Relaxed crystal structures

Ag3NiF6 (P21/c), relaxed in r2SCAN+U:
{"group": "P2_1/c", "cell": {"a": 5.459, "b": 5.648, "c": 10.023, "beta": 120.05}, "sites": [["Ag", "2a", 0, 0, 0], ["Ag", "4e", 0.2683, 0.0537, 0.7561], ["Ni", "2d", 0.5, 0, 0.5], ["F", "4e", 0.1876, 0.0335, 0.287], ["F", "4e", 0.2623, 0.6966, 0.0581], ["F", "4e", 0.3697, 0.2089, 0.0604]]}

SrAg24Ni7F48 (P-1), relaxed in r2SCAN+U:
{"group": "P-1", "cell": {"a": 10.952, "b": 11.392, "c": 8.775, "alpha": 90.13, "beta": 87.81, "gamma": 90.41}, "sites": [["Sr", "1b", 0, 0, 0.5], ["Ni", "1f", 0.5, 0, 0.5], ["Ni", "1g", 0, 0.5, 0.5], ["Ni", "1h", 0.5, 0.5, 0.5], ["Ni", "2i", 0.2528, 0.2497, -0.0093], ["Ni", "2i", 0.2517, 0.748, -0.005], ["Ag", "1a", 0, 0, 0], ["Ag", "1d", 0.5, 0, 0], ["Ag", "1c", 0, 0.5, 0], ["Ag", "1e", 0.5, 0.5, 0], ["Ag", "2i", 0.2578, 0.2556, 0.4896], ["Ag", "2i", 0.2577, 0.7424, 0.4929], ["Ag", "2i", 0.2736, 0.0293, 0.7496], ["Ag", "2i", 0.7464, 0.0305, 0.7751], ["Ag", "2i", 0.254, 0.5255, 0.7548], ["Ag", "2i", 0.7606, 0.5286, 0.7577], ["Ag", "2i", 0.4926, 0.2796, 0.7434], ["Ag", "2i", 0.9975, 0.2865, 0.7586], ["Ag", "2i", 0.4939, 0.7776, 0.7479], ["Ag", "2i", 0.9938, 0.7635, 0.7567], ["F", "2i", 0.9256, 0.0411, 0.2585], ["F", "2i", 0.4583, 0.0182, 0.2852], ["F", "2i", 0.9578, 0.5084, 0.284], ["F", "2i", 0.444, 0.5182, 0.2906], ["F", "2i", 0.3034, 0.2751, 0.2005], ["F", "2i", 0.7966, 0.2728, 0.2168], ["F", "2i", 0.3068, 0.7667, 0.2039], ["F", "2i", 0.7965, 0.7697, 0.2222], ["F", "2i", 0.1059, 0.3481, 0.0399], ["F", "2i", 0.6009, 0.3504, 0.0604], ["F", "2i", 0.1046, 0.8463, 0.0542], ["F", "2i", 0.5998, 0.848, 0.06], ["F", "2i", 0.1726, 0.108, 0.4006], ["F", "2i", 0.6506, 0.0978, 0.4544], ["F", "2i", 0.1547, 0.5883, 0.4463], ["F", "2i", 0.6467, 0.5961, 0.435], ["F", "2i", 0.1565, 0.1061, 0.0536], ["F", "2i", 0.6525, 0.1075, 0.0621], ["F", "2i", 0.1567, 0.6036, 0.0563], ["F", "2i", 0.6515, 0.6056, 0.0709], ["F", "2i", 0.0909, 0.3502, 0.4498], ["F", "2i", 0.5901, 0.3548, 0.4344], ["F", "2i", 0.1096, 0.8347, 0.4064], ["F", "2i", 0.5905, 0.852, 0.446]]}

KAg23Ni7InF48 (P-1), relaxed in r2SCAN+U:
{"group": "P-1", "cell": {"a": 10.895, "b": 11.407, "c": 8.808, "alpha": 90.09, "beta": 88.2, "gamma": 90.53}, "sites": [["K", "1b", 0, 0, 0.5], ["Ni", "1f", 0.5, 0, 0.5], ["Ni", "1g", 0, 0.5, 0.5], ["Ni", "1h", 0.5, 0.5, 0.5], ["Ni", "2i", 0.2531, 0.25, -0.0141], ["Ni", "2i", 0.2502, 0.7498, -0.008], ["In", "1a", 0, 0, 0], ["Ag", "1d", 0.5, 0, 0], ["Ag", "1c", 0, 0.5, 0], ["Ag", "1e", 0.5, 0.5, 0], ["Ag", "2i", 0.2608, 0.2571, 0.4874], ["Ag", "2i", 0.2618, 0.739, 0.495], ["Ag", "2i", 0.2747, 0.0304, 0.7438], ["Ag", "2i", 0.7512, 0.0371, 0.7534], ["Ag", "2i", 0.2478, 0.5272, 0.7539], ["Ag", "2i", 0.7679, 0.5306, 0.7569], ["Ag", "2i", 0.4922, 0.2818, 0.7445], ["Ag", "2i", 1, 0.2889, 0.7509], ["Ag", "2i", 0.4975, 0.7794, 0.7522], ["Ag", "2i", 0.9834, 0.7605, 0.7467], ["F", "2i", 0.9417, 0.0247, 0.2213], ["F", "2i", 0.4572, 0.0187, 0.2848], ["F", "2i", 0.9688, 0.4981, 0.2804], ["F", "2i", 0.4364, 0.5203, 0.2938], ["F", "2i", 0.3006, 0.279, 0.1953], ["F", "2i", 0.8081, 0.2696, 0.216], ["F", "2i", 0.3096, 0.7715, 0.1982], ["F", "2i", 0.7946, 0.773, 0.2261], ["F", "2i", 0.1022, 0.3435, 0.0288], ["F", "2i", 0.6034, 0.3513, 0.0647], ["F", "2i", 0.1009, 0.8506, 0.0573], ["F", "2i", 0.5969, 0.8454, 0.0586], ["F", "2i", 0.1758, 0.116, 0.3837], ["F", "2i", 0.6533, 0.0956, 0.455], ["F", "2i", 0.1603, 0.5819, 0.4545], ["F", "2i", 0.6449, 0.5958, 0.427], ["F", "2i", 0.1565, 0.1018, 0.0467], ["F", "2i", 0.6555, 0.1061, 0.0688], ["F", "2i", 0.1557, 0.6065, 0.0583], ["F", "2i", 0.6527, 0.603, 0.0736], ["F", "2i", 0.0869, 0.3476, 0.4718], ["F", "2i", 0.5869, 0.3551, 0.4265], ["F", "2i", 0.1149, 0.827, 0.4074], ["F", "2i", 0.5867, 0.8515, 0.4479]]}

KAg23YNi7F48 (P-1), relaxed in r2SCAN+U:
{"group": "P-1", "cell": {"a": 10.92, "b": 11.422, "c": 8.821, "alpha": 90.2, "beta": 88.07, "gamma": 90.54}, "sites": [["K", "1b", 0, 0, 0.5], ["Ni", "1f", 0.5, 0, 0.5], ["Ni", "1g", 0, 0.5, 0.5], ["Ni", "1h", 0.5, 0.5, 0.5], ["Ni", "2i", 0.2551, 0.2511, -0.0113], ["Ni", "2i", 0.2518, 0.7477, -0.0049], ["Y", "1a", 0, 0, 0], ["Ag", "1d", 0.5, 0, 0], ["Ag", "1c", 0, 0.5, 0], ["Ag", "1e", 0.5, 0.5, 0], ["Ag", "2i", 0.2605, 0.2567, 0.4868], ["Ag", "2i", 0.2606, 0.739, 0.4943], ["Ag", "2i", 0.2784, 0.0308, 0.7439], ["Ag", "2i", 0.7478, 0.038, 0.7506], ["Ag", "2i", 0.2484, 0.5266, 0.7536], ["Ag", "2i", 0.7656, 0.5299, 0.7567], ["Ag", "2i", 0.4902, 0.2822, 0.7436], ["Ag", "2i", 1.0012, 0.292, 0.7507], ["Ag", "2i", 0.4939, 0.7799, 0.7519], ["Ag", "2i", 0.9875, 0.7571, 0.7426], ["F", "2i", 0.9343, 0.0318, 0.229], ["F", "2i", 0.4609, 0.0182, 0.2844], ["F", "2i", 0.9687, 0.4954, 0.2809], ["F", "2i", 0.4384, 0.52, 0.2939], ["F", "2i", 0.3057, 0.2812, 0.1968], ["F", "2i", 0.8048, 0.2714, 0.2138], ["F", "2i", 0.3116, 0.7694, 0.201], ["F", "2i", 0.7952, 0.7733, 0.2227], ["F", "2i", 0.1032, 0.344, 0.0338], ["F", "2i", 0.6016, 0.3512, 0.0637], ["F", "2i", 0.1036, 0.8449, 0.0613], ["F", "2i", 0.5952, 0.8446, 0.0594], ["F", "2i", 0.1756, 0.1162, 0.3833], ["F", "2i", 0.6535, 0.0956, 0.4582], ["F", "2i", 0.1594, 0.5821, 0.4534], ["F", "2i", 0.6452, 0.5962, 0.4286], ["F", "2i", 0.1623, 0.1044, 0.0511], ["F", "2i", 0.6565, 0.106, 0.0644], ["F", "2i", 0.1568, 0.6039, 0.0587], ["F", "2i", 0.653, 0.6022, 0.074], ["F", "2i", 0.0876, 0.3479, 0.4739], ["F", "2i", 0.5882, 0.3552, 0.4281], ["F", "2i", 0.1142, 0.8264, 0.4058], ["F", "2i", 0.5872, 0.8514, 0.4503]]}

KAg23YNi7F48 (P-1), relaxed in r2SCAN+U:
{"group": "P-1", "cell": {"a": 10.932, "b": 12.662, "c": 8.799, "alpha": 89.18, "beta": 87.85, "gamma": 64.8}, "sites": [["K", "1b", 0, 0, 0.5], ["Ni", "1f", 0.5, 0, 0.5], ["Ni", "2i", 0.2503, 0.4994, 0.5012], ["Ni", "2i", 0.1289, 0.2517, -0.0066], ["Ni", "2i", 0.3778, 0.7482, -0.001], ["Y", "1a", 0, 0, 0], ["Ag", "1d", 0.5, 0, 0], ["Ag", "2i", 0.2511, 0.5005, 0.0006], ["Ag", "2i", 0.1303, 0.2571, 0.4858], ["Ag", "2i", 0.3872, 0.7408, 0.4919], ["Ag", "2i", 0.2643, 0.0318, 0.745], ["Ag", "2i", 0.7279, 0.0359, 0.7515], ["Ag", "2i", 0.4925, 0.5292, 0.7554], ["Ag", "2i", 0.9941, 0.5279, 0.7584], ["Ag", "2i", 0.3467, 0.2818, 0.743], ["Ag", "2i", 0.8585, 0.2895, 0.7474], ["Ag", "2i", 0.6004, 0.7787, 0.7496], ["Ag", "2i", 0.113, 0.7621, 0.7441], ["F", "2i", 0.9163, 0.0298, 0.2291], ["F", "2i", 0.4535, 0.0188, 0.284], ["F", "2i", 0.1942, 0.5105, 0.2886], ["F", "2i", 0.6946, 0.5126, 0.2857], ["F", "2i", 0.169, 0.2799, 0.2004], ["F", "2i", 0.666, 0.2694, 0.2121], ["F", "2i", 0.4282, 0.7688, 0.2047], ["F", "2i", 0.9082, 0.7715, 0.2191], ["F", "2i", 0.9307, 0.3472, 0.043], ["F", "2i", 0.4271, 0.3505, 0.0608], ["F", "2i", 0.1808, 0.8458, 0.0625], ["F", "2i", 0.6738, 0.8458, 0.0566], ["F", "2i", 0.1151, 0.1168, 0.3851], ["F", "2i", 0.6052, 0.096, 0.459], ["F", "2i", 0.3587, 0.5882, 0.4441], ["F", "2i", 0.8509, 0.595, 0.4329], ["F", "2i", 0.1064, 0.1062, 0.0539], ["F", "2i", 0.6037, 0.1054, 0.06], ["F", "2i", 0.3536, 0.6048, 0.0622], ["F", "2i", 0.8498, 0.6032, 0.0685], ["F", "2i", 0.9164, 0.3554, 0.4458], ["F", "2i", 0.4116, 0.3521, 0.4404], ["F", "2i", 0.1972, 0.8286, 0.4045], ["F", "2i", 0.6638, 0.852, 0.4501]]}

KAg23YNi7F48 (P-1), relaxed in r2SCAN+U:
{"group": "P-1", "cell": {"a": 12.304, "b": 11.416, "c": 8.804, "alpha": 90.11, "beta": 88.33, "gamma": 62.85}, "sites": [["K", "1b", 0, 0, 0.5], ["Ni", "1g", 0, 0.5, 0.5], ["Ni", "2i", 0.4989, 0.7499, 0.4908], ["Ni", "2i", 0.2548, 0.1232, -0.0111], ["Ni", "2i", 0.2518, 0.6219, -0.003], ["Y", "1a", 0, 0, 0], ["Ag", "1c", 0, 0.5, 0], ["Ag", "2i", 0.5017, 0.7496, 0.0013], ["Ag", "2i", 0.2605, 0.1264, 0.4877], ["Ag", "2i", 0.2589, 0.6087, 0.4942], ["Ag", "2i", 0.2787, 0.8901, 0.7432], ["Ag", "2i", 0.7539, 0.1642, 0.7489], ["Ag", "2i", 0.2496, 0.4025, 0.7546], ["Ag", "2i", 0.7557, 0.6482, 0.7583], ["Ag", "2i", 0.4954, 0.0293, 0.7432], ["Ag", "2i", 0.4867, 0.5407, 0.7509], ["Ag", "2i", 0.0024, 0.2926, 0.7503], ["Ag", "2i", 0.9886, 0.762, 0.7423], ["F", "2i", 0.9337, 0.0653, 0.2289], ["F", "2i", 0.4465, 0.7974, 0.2805], ["F", "2i", 0.4529, 0.2919, 0.2956], ["F", "2i", 0.9647, 0.5118, 0.2815], ["F", "2i", 0.3066, 0.1299, 0.1966], ["F", "2i", 0.8031, 0.3674, 0.213], ["F", "2i", 0.3104, 0.6095, 0.2043], ["F", "2i", 0.7964, 0.8769, 0.2221], ["F", "2i", 0.1034, 0.293, 0.0341], ["F", "2i", 0.6019, 0.5489, 0.0625], ["F", "2i", 0.1041, 0.7933, 0.0632], ["F", "2i", 0.5964, 0.0489, 0.0599], ["F", "2i", 0.1758, 0.028, 0.385], ["F", "2i", 0.6504, 0.274, 0.4555], ["F", "2i", 0.1579, 0.5035, 0.4467], ["F", "2i", 0.6467, 0.7714, 0.4301], ["F", "2i", 0.1606, 0.025, 0.0528], ["F", "2i", 0.6549, 0.2775, 0.0598], ["F", "2i", 0.1569, 0.5248, 0.059], ["F", "2i", 0.6535, 0.7774, 0.0755], ["F", "2i", 0.0881, 0.3043, 0.4719], ["F", "2i", 0.5895, 0.56, 0.4283], ["F", "2i", 0.1121, 0.7696, 0.4067], ["F", "2i", 0.5877, 0.0595, 0.4482]]}

KAg23Ni7InF48 (P-1), relaxed in r2SCAN+U:
{"group": "P-1", "cell": {"a": 10.926, "b": 12.643, "c": 8.774, "alpha": 89.14, "beta": 88.1, "gamma": 64.78}, "sites": [["K", "1b", 0, 0, 0.5], ["Ni", "1f", 0.5, 0, 0.5], ["Ni", "2i", 0.2501, 0.5002, 0.5006], ["Ni", "2i", 0.1272, 0.2507, -0.0094], ["Ni", "2i", 0.3745, 0.7505, -0.0043], ["In", "1a", 0, 0, 0], ["Ag", "1d", 0.5, 0, 0], ["Ag", "2i", 0.2525, 0.4991, 0.0013], ["Ag", "2i", 0.1299, 0.2576, 0.4866], ["Ag", "2i", 0.3886, 0.7406, 0.4922], ["Ag", "2i", 0.2605, 0.0314, 0.7445], ["Ag", "2i", 0.7317, 0.0351, 0.7541], ["Ag", "2i", 0.4921, 0.5299, 0.7559], ["Ag", "2i", 0.9948, 0.5286, 0.7583], ["Ag", "2i", 0.3491, 0.2805, 0.7434], ["Ag", "2i", 0.858, 0.2871, 0.7487], ["Ag", "2i", 0.6038, 0.779, 0.7495], ["Ag", "2i", 0.1064, 0.7657, 0.7492], ["F", "2i", 0.9273, 0.0225, 0.2213], ["F", "2i", 0.4497, 0.0184, 0.2841], ["F", "2i", 0.1923, 0.5121, 0.2874], ["F", "2i", 0.6925, 0.5145, 0.2857], ["F", "2i", 0.1658, 0.2775, 0.199], ["F", "2i", 0.6708, 0.2674, 0.2148], ["F", "2i", 0.4252, 0.7704, 0.2019], ["F", "2i", 0.9084, 0.7711, 0.2226], ["F", "2i", 0.9301, 0.348, 0.0385], ["F", "2i", 0.4301, 0.3496, 0.0624], ["F", "2i", 0.1753, 0.8513, 0.0586], ["F", "2i", 0.6757, 0.8469, 0.0559], ["F", "2i", 0.1158, 0.1162, 0.3862], ["F", "2i", 0.6041, 0.0964, 0.4549], ["F", "2i", 0.3592, 0.5883, 0.4428], ["F", "2i", 0.8513, 0.5938, 0.4335], ["F", "2i", 0.1016, 0.1038, 0.0501], ["F", "2i", 0.603, 0.1053, 0.0643], ["F", "2i", 0.3512, 0.607, 0.0611], ["F", "2i", 0.8481, 0.6049, 0.0688], ["F", "2i", 0.9154, 0.3544, 0.445], ["F", "2i", 0.4106, 0.3526, 0.438], ["F", "2i", 0.1981, 0.8296, 0.4055], ["F", "2i", 0.6634, 0.8521, 0.4484]]}

BaAg23ZnNi7F48 (P-1), relaxed in r2SCAN+U:
{"group": "P-1", "cell": {"a": 11, "b": 12.602, "c": 8.727, "alpha": 89.37, "beta": 88.56, "gamma": 64.63}, "sites": [["Ba", "1b", 0, 0, 0.5], ["Ni", "1f", 0.5, 0, 0.5], ["Ni", "2i", 0.2463, 0.5063, 0.5017], ["Ni", "2i", 0.1269, 0.2488, -0.0141], ["Ni", "2i", 0.3726, 0.7511, -0.0095], ["Zn", "1a", 0, 0, 0], ["Ag", "1d", 0.5, 0, 0], ["Ag", "2i", 0.2542, 0.4951, 0.0025], ["Ag", "2i", 0.1307, 0.2599, 0.4849], ["Ag", "2i", 0.3961, 0.7389, 0.4898], ["Ag", "2i", 0.2547, 0.0287, 0.7475], ["Ag", "2i", 0.7329, 0.0296, 0.7853], ["Ag", "2i", 0.4923, 0.5287, 0.755], ["Ag", "2i", 0.993, 0.5281, 0.7596], ["Ag", "2i", 0.3523, 0.2794, 0.7419], ["Ag", "2i", 0.8571, 0.2801, 0.7658], ["Ag", "2i", 0.6062, 0.7802, 0.7481], ["Ag", "2i", 0.1039, 0.7675, 0.7732], ["F", "2i", 0.9361, 0.018, 0.2171], ["F", "2i", 0.4457, 0.0162, 0.2847], ["F", "2i", 0.1862, 0.5218, 0.2883], ["F", "2i", 0.6926, 0.5141, 0.2846], ["F", "2i", 0.1655, 0.2769, 0.1965], ["F", "2i", 0.6716, 0.2651, 0.223], ["F", "2i", 0.4254, 0.7677, 0.1989], ["F", "2i", 0.9091, 0.7717, 0.2303], ["F", "2i", 0.9327, 0.3545, 0.0313], ["F", "2i", 0.4325, 0.3484, 0.0674], ["F", "2i", 0.1769, 0.8538, 0.0495], ["F", "2i", 0.6773, 0.85, 0.0585], ["F", "2i", 0.1271, 0.1108, 0.3889], ["F", "2i", 0.6002, 0.0979, 0.448], ["F", "2i", 0.3607, 0.589, 0.4443], ["F", "2i", 0.8562, 0.5876, 0.438], ["F", "2i", 0.0941, 0.1077, 0.0458], ["F", "2i", 0.5997, 0.1064, 0.0681], ["F", "2i", 0.3514, 0.6058, 0.0535], ["F", "2i", 0.8439, 0.6089, 0.0736], ["F", "2i", 0.9158, 0.3462, 0.4369], ["F", "2i", 0.4044, 0.3563, 0.4374], ["F", "2i", 0.2049, 0.8301, 0.4017], ["F", "2i", 0.6636, 0.8518, 0.4465]]}

BaAg23CdNi7F48 (P-1), relaxed in r2SCAN+U:
{"group": "P-1", "cell": {"a": 11.004, "b": 12.655, "c": 8.774, "alpha": 89.51, "beta": 88.18, "gamma": 64.74}, "sites": [["Ba", "1b", 0, 0, 0.5], ["Ni", "1f", 0.5, 0, 0.5], ["Ni", "2i", 0.2462, 0.5051, 0.503], ["Ni", "2i", 0.13, 0.2508, -0.0092], ["Ni", "2i", 0.3787, 0.7469, -0.0049], ["Cd", "1a", 0, 0, 0], ["Ag", "1d", 0.5, 0, 0], ["Ag", "2i", 0.2523, 0.4975, 0.0025], ["Ag", "2i", 0.132, 0.2587, 0.4848], ["Ag", "2i", 0.3935, 0.7392, 0.4897], ["Ag", "2i", 0.2643, 0.0307, 0.7484], ["Ag", "2i", 0.7259, 0.0333, 0.7783], ["Ag", "2i", 0.4933, 0.5267, 0.7538], ["Ag", "2i", 0.9931, 0.5272, 0.7597], ["Ag", "2i", 0.3472, 0.2827, 0.7419], ["Ag", "2i", 0.8581, 0.2857, 0.7618], ["Ag", "2i", 0.6013, 0.7794, 0.7472], ["Ag", "2i", 0.1137, 0.7599, 0.7681], ["F", "2i", 0.9107, 0.0348, 0.2326], ["F", "2i", 0.452, 0.0179, 0.2843], ["F", "2i", 0.1893, 0.518, 0.2905], ["F", "2i", 0.6977, 0.5099, 0.2836], ["F", "2i", 0.1693, 0.2815, 0.1993], ["F", "2i", 0.6626, 0.2705, 0.2185], ["F", "2i", 0.4309, 0.765, 0.2025], ["F", "2i", 0.9068, 0.773, 0.2237], ["F", "2i", 0.9335, 0.3527, 0.0355], ["F", "2i", 0.427, 0.3494, 0.0655], ["F", "2i", 0.186, 0.8423, 0.0605], ["F", "2i", 0.6737, 0.8468, 0.0572], ["F", "2i", 0.1296, 0.1095, 0.3907], ["F", "2i", 0.6024, 0.0973, 0.4558], ["F", "2i", 0.3596, 0.5888, 0.4469], ["F", "2i", 0.8559, 0.5892, 0.4369], ["F", "2i", 0.1045, 0.111, 0.0589], ["F", "2i", 0.6007, 0.1071, 0.0616], ["F", "2i", 0.3565, 0.6022, 0.0557], ["F", "2i", 0.8468, 0.6058, 0.0726], ["F", "2i", 0.9178, 0.3472, 0.4396], ["F", "2i", 0.406, 0.3557, 0.4425], ["F", "2i", 0.203, 0.828, 0.4007], ["F", "2i", 0.6631, 0.8511, 0.4484]]}

BaAg23CdNi7F48 (P-1), relaxed in r2SCAN+U:
{"group": "P-1", "cell": {"a": 12.349, "b": 11.422, "c": 8.783, "alpha": 90.39, "beta": 88.48, "gamma": 62.96}, "sites": [["Ba", "1b", 0, 0, 0.5], ["Ni", "1g", 0, 0.5, 0.5], ["Ni", "2i", 0.4949, 0.7525, 0.4935], ["Ni", "2i", 0.2554, 0.1224, -0.0135], ["Ni", "2i", 0.2517, 0.6206, -0.0045], ["Cd", "1a", 0, 0, 0], ["Ag", "1c", 0, 0.5, 0], ["Ag", "2i", 0.5042, 0.7493, 0.0022], ["Ag", "2i", 0.2609, 0.1285, 0.4852], ["Ag", "2i", 0.2624, 0.6056, 0.491], ["Ag", "2i", 0.2788, 0.8881, 0.7525], ["Ag", "2i", 0.7498, 0.163, 0.7767], ["Ag", "2i", 0.2511, 0.4016, 0.7504], ["Ag", "2i", 0.7518, 0.6451, 0.7604], ["Ag", "2i", 0.4979, 0.0272, 0.7426], ["Ag", "2i", 0.4863, 0.5399, 0.7507], ["Ag", "2i", 0.0028, 0.2887, 0.7585], ["Ag", "2i", 0.9886, 0.7623, 0.7623], ["F", "2i", 0.9301, 0.0721, 0.2328], ["F", "2i", 0.4455, 0.7982, 0.2827], ["F", "2i", 0.458, 0.2881, 0.2923], ["F", "2i", 0.9616, 0.5218, 0.2824], ["F", "2i", 0.306, 0.1334, 0.1955], ["F", "2i", 0.8004, 0.3691, 0.2171], ["F", "2i", 0.3107, 0.6028, 0.2043], ["F", "2i", 0.7948, 0.8789, 0.2268], ["F", "2i", 0.1071, 0.2942, 0.0275], ["F", "2i", 0.603, 0.5505, 0.0661], ["F", "2i", 0.1075, 0.7886, 0.0642], ["F", "2i", 0.5957, 0.0497, 0.0583], ["F", "2i", 0.1812, 0.0219, 0.3867], ["F", "2i", 0.6542, 0.271, 0.4546], ["F", "2i", 0.1589, 0.5018, 0.4498], ["F", "2i", 0.6448, 0.7706, 0.4363], ["F", "2i", 0.1613, 0.0291, 0.0555], ["F", "2i", 0.6512, 0.2816, 0.0563], ["F", "2i", 0.1579, 0.5221, 0.0531], ["F", "2i", 0.6522, 0.7804, 0.0812], ["F", "2i", 0.0869, 0.3034, 0.4589], ["F", "2i", 0.5854, 0.5621, 0.4331], ["F", "2i", 0.1145, 0.7666, 0.4036], ["F", "2i", 0.5904, 0.0565, 0.4462]]}

KAg23Ni7InF48 (P-1), relaxed in r2SCAN+U:
{"group": "P-1", "cell": {"a": 12.279, "b": 11.4, "c": 8.788, "alpha": 89.98, "beta": 88.41, "gamma": 62.84}, "sites": [["K", "1b", 0, 0, 0.5], ["Ni", "1g", 0, 0.5, 0.5], ["Ni", "2i", 0.4985, 0.7502, 0.4911], ["Ni", "2i", 0.2533, 0.1225, -0.014], ["Ni", "2i", 0.2496, 0.6254, -0.0058], ["In", "1a", 0, 0, 0], ["Ag", "1c", 0, 0.5, 0], ["Ag", "2i", 0.5026, 0.7486, 0.0013], ["Ag", "2i", 0.2609, 0.1269, 0.488], ["Ag", "2i", 0.2601, 0.608, 0.4945], ["Ag", "2i", 0.275, 0.8914, 0.7435], ["Ag", "2i", 0.7569, 0.1609, 0.7518], ["Ag", "2i", 0.249, 0.4039, 0.7543], ["Ag", "2i", 0.7587, 0.6486, 0.7586], ["Ag", "2i", 0.4972, 0.0279, 0.7439], ["Ag", "2i", 0.4902, 0.5389, 0.7517], ["Ag", "2i", 0.0014, 0.2901, 0.7505], ["Ag", "2i", 0.9844, 0.7672, 0.7465], ["F", "2i", 0.941, 0.0547, 0.2212], ["F", "2i", 0.4441, 0.799, 0.2807], ["F", "2i", 0.4496, 0.2938, 0.2959], ["F", "2i", 0.9649, 0.514, 0.2809], ["F", "2i", 0.3028, 0.1291, 0.1948], ["F", "2i", 0.8064, 0.3635, 0.2153], ["F", "2i", 0.3076, 0.6139, 0.2019], ["F", "2i", 0.7958, 0.877, 0.2256], ["F", "2i", 0.1032, 0.2925, 0.0297], ["F", "2i", 0.6042, 0.5472, 0.0631], ["F", "2i", 0.1007, 0.8002, 0.059], ["F", "2i", 0.5975, 0.0494, 0.0595], ["F", "2i", 0.1754, 0.0287, 0.385], ["F", "2i", 0.6506, 0.2736, 0.4527], ["F", "2i", 0.159, 0.5026, 0.4474], ["F", "2i", 0.6461, 0.7713, 0.4283], ["F", "2i", 0.1553, 0.0246, 0.0481], ["F", "2i", 0.6539, 0.2777, 0.0631], ["F", "2i", 0.1556, 0.528, 0.0587], ["F", "2i", 0.6537, 0.7779, 0.0756], ["F", "2i", 0.0874, 0.3046, 0.4705], ["F", "2i", 0.588, 0.5605, 0.4269], ["F", "2i", 0.1126, 0.7698, 0.4087], ["F", "2i", 0.5875, 0.0598, 0.4462]]}

KAg23Ni7AuF48 (P-1), relaxed in r2SCAN+U:
{"group": "P-1", "cell": {"a": 12.279, "b": 11.39, "c": 8.787, "alpha": 89.88, "beta": 88.44, "gamma": 62.97}, "sites": [["K", "1b", 0, 0, 0.5], ["Ni", "1g", 0, 0.5, 0.5], ["Ni", "2i", 0.4982, 0.7495, 0.4918], ["Ni", "2i", 0.2543, 0.1227, -0.0151], ["Ni", "2i", 0.2507, 0.6234, -0.0061], ["Au", "1a", 0, 0, 0], ["Ag", "1c", 0, 0.5, 0], ["Ag", "2i", 0.5019, 0.7495, 0.0013], ["Ag", "2i", 0.2603, 0.128, 0.4872], ["Ag", "2i", 0.2626, 0.6058, 0.4926], ["Ag", "2i", 0.2739, 0.8932, 0.7438], ["Ag", "2i", 0.7582, 0.1595, 0.7545], ["Ag", "2i", 0.2488, 0.403, 0.7534], ["Ag", "2i", 0.7609, 0.65, 0.7568], ["Ag", "2i", 0.4975, 0.0284, 0.7415], ["Ag", "2i", 0.4907, 0.5401, 0.7537], ["Ag", "2i", -0.0003, 0.2899, 0.7502], ["Ag", "2i", 0.9856, 0.7679, 0.7496], ["F", "2i", 0.9376, 0.0612, 0.2236], ["F", "2i", 0.4421, 0.7996, 0.2814], ["F", "2i", 0.4473, 0.2948, 0.2956], ["F", "2i", 0.965, 0.5164, 0.2804], ["F", "2i", 0.3045, 0.1277, 0.1932], ["F", "2i", 0.8048, 0.3668, 0.2154], ["F", "2i", 0.3081, 0.6139, 0.2013], ["F", "2i", 0.7966, 0.8757, 0.2259], ["F", "2i", 0.1045, 0.2924, 0.0296], ["F", "2i", 0.6027, 0.5479, 0.0623], ["F", "2i", 0.1025, 0.794, 0.0584], ["F", "2i", 0.5971, 0.049, 0.0618], ["F", "2i", 0.1759, 0.0282, 0.3844], ["F", "2i", 0.6515, 0.2731, 0.4457], ["F", "2i", 0.1603, 0.5005, 0.4485], ["F", "2i", 0.6455, 0.7715, 0.4287], ["F", "2i", 0.1602, 0.0236, 0.0488], ["F", "2i", 0.6544, 0.2776, 0.0633], ["F", "2i", 0.1571, 0.5254, 0.0584], ["F", "2i", 0.6529, 0.7783, 0.0775], ["F", "2i", 0.0826, 0.3035, 0.4694], ["F", "2i", 0.5855, 0.5605, 0.4235], ["F", "2i", 0.1163, 0.7696, 0.4072], ["F", "2i", 0.5883, 0.0598, 0.4463]]}
